Relaxed crystal structures

RbN3 (I4/mcm), relaxed in HSE06:
{"group": "I4/mcm", "cell": {"a": 6.381, "c": 7.609}, "sites": [["Rb", "4a", 0, 0, 0.25], ["N", "4d", 0, 0.5, 0], ["N", "8h", 0.1295, 0.6295, 0]]}

BaBe2N2 (I4/mcm), relaxed in HSE06:
{"group": "I4/mcm", "cell": {"a": 5.631, "c": 8.392}, "sites": [["Ba", "4a", 0, 0, 0.25], ["Be", "8h", 0.1284, 0.6284, 0], ["N", "8h", 0.3338, 0.8338, 0]]}

NaLiBe2N2 (I4/mcm), relaxed in HSE06:
{"group": "I4/mcm", "cell": {"a": 5.622, "c": 7.329}, "sites": [["Na", "4a", 0, 0, 0.25], ["Li", "4b", 0, 0.5, 0.25], ["Be", "8h", 0.1417, 0.6417, 0], ["N", "8h", 0.3432, 0.8432, 0]]}

BaCaN2H2 (I4/mcm), relaxed in HSE06:
{"group": "I4/mcm", "cell": {"a": 6.944, "c": 6.786}, "sites": [["Ba", "4a", 0, 0, 0.25], ["Ca", "4b", 0, 0.5, 0.25], ["N", "8h", 0.1679, 0.6679, 0], ["H", "8h", 0.2722, 0.7722, 0]]}

BaMgN2H2 (I4/mcm), relaxed in HSE06:
{"group": "I4/mcm", "cell": {"a": 6.729, "c": 6.308}, "sites": [["Ba", "4a", 0, 0, 0.25], ["Mg", "4b", 0, 0.5, 0.25], ["N", "8h", 0.1493, 0.6493, 0], ["H", "8h", 0.2569, 0.7569, 0]]}

LaBN2 (I4/mcm), relaxed in HSE06:
{"group": "I4/mcm", "cell": {"a": 5.693, "c": 6.591}, "sites": [["La", "4a", 0, 0, 0.25], ["B", "4d", 0, 0.5, 0], ["N", "8h", 0.1663, 0.6663, 0]]}

KLaN2H2 (I4/mcm), relaxed in HSE06:
{"group": "I4/mcm", "cell": {"a": 7.423, "c": 7.13}, "sites": [["K", "4a", 0, 0, 0.25], ["La", "4b", 0, 0.5, 0.25], ["N", "8h", 0.1533, 0.6533, 0], ["H", "8h", 0.2507, 0.7507, 0]]}

LaHfN2F (I4/mcm), relaxed in HSE06:
{"group": "I4/mcm", "cell": {"a": 5.974, "c": 8.082}, "sites": [["La", "4b", 0, 0.5, 0.25], ["Hf", "4c", 0, 0, 0], ["F", "4a", 0, 0, 0.25], ["N", "8h", 0.1947, 0.6947, 0]]}

LaHfN2F (Imma), relaxed in HSE06:
{"group": "Imma", "cell": {"a": 5.927, "b": 8.22, "c": 5.933}, "sites": [["Hf", "4a", 0, 0, 0], ["La", "4e", 0, 0.25, 0.5441], ["F", "4e", 0, 0.25, 0.1098], ["N", "8g", 0.25, 0.9389, 0.25]]}
